Relaxed point defects in FeCo4Ga (C2/m)

Each is one defect in a periodic cell, named by the atoms that it adds and removes. Nearby atoms may have rearranged, and its site needn't be the most stable one. Unless it was free, the lattice is the bulk crystal's, which may come from another functional.

One interstitial Si atom (Co48Fe12Ga12Si, net moment 116.1 μB), relaxed in r2SCAN with the lattice free:
73
Lattice="-7.292 0 -5.3887 1.7029 -8.7495 -5.356 0 -17.4988 0.0001" pbc="T T T"
Fe -5.567 -23.333 -10.717
Fe -5.567 -11.673 -10.718
Co -4.605 -24.804 -8.958
Co -4.598 -21.913 -8.965
Co -4.603 -19.011 -8.953
Co -4.603 -15.995 -8.954
Co -4.598 -13.093 -8.965
Co -4.605 -10.202 -8.959
Ga -1.955 -21.906 -8.044
Ga -6.366 -20.491 -7.958
Ga -6.366 -14.515 -7.958
Ga -1.955 -13.1 -8.044
Co -3.831 -17.503 -7.207
Co -3.756 -11.66 -7.151
Co -3.756 -5.847 -7.151
Co -3.775 -20.455 -7.106
Co -1.512 -17.503 -7.131
Co -3.775 -14.551 -7.106
Co -3.748 -8.753 -7.138
Co -0.962 -23.326 -6.197
Co -0.998 -20.419 -6.221
Co -5.462 -18.944 -6.206
Co -5.462 -16.062 -6.206
Co -0.999 -14.586 -6.22
Co -5.482 -13.135 -6.229
Co -0.962 -11.68 -6.197
Co -5.473 -10.197 -6.218
Co -0.956 -8.754 -6.224
Co -5.473 -7.309 -6.218
Co -5.482 -4.372 -6.229
Fe -2.765 -21.861 -5.366
Fe -2.73 -18.932 -5.367
Fe -7.269 -17.503 -5.377
Si -0.535 -17.503 -5.369
Fe -2.73 -16.074 -5.367
Fe -2.765 -13.144 -5.366
Fe -7.242 -11.697 -5.396
Fe -2.768 -10.227 -5.399
Fe -2.767 -7.28 -5.399
Fe -7.242 -5.81 -5.396
Fe -7.17 -8.753 -5.308
Co -4.612 -11.755 -4.625
Co -4.612 -5.752 -4.625
Co -0.062 -21.869 -4.512
Co -4.559 -17.503 -4.52
Co -4.574 -14.616 -4.529
Co -0.062 -13.137 -4.511
Co -0.078 -10.204 -4.526
Co -4.552 -8.753 -4.5
Co -0.078 -7.303 -4.526
Co -4.574 -2.892 -4.529
Co 0.01 -19.275 -4.316
Co 0.01 -15.73 -4.316
Co -1.8 -8.753 -3.653
Co -1.846 -14.558 -3.556
Co -1.759 -11.706 -3.603
Co -1.759 -5.801 -3.603
Co -1.845 -2.949 -3.556
Co -1.802 -17.503 -3.473
Ga -3.735 -10.521 -2.907
Ga -3.734 -6.986 -2.906
Ga 0.85 -17.503 -2.704
Ga -3.631 -16.046 -2.688
Ga 0.842 -11.632 -2.661
Ga 0.838 -8.753 -2.664
Ga 0.841 -5.875 -2.661
Ga -3.631 -1.462 -2.688
Co -0.96 -13.118 -1.761
Co -0.959 -4.389 -1.761
Co -0.929 -16.012 -1.749
Co -0.999 -10.165 -1.7
Co -0.999 -7.343 -1.7
Co -0.929 -1.495 -1.749
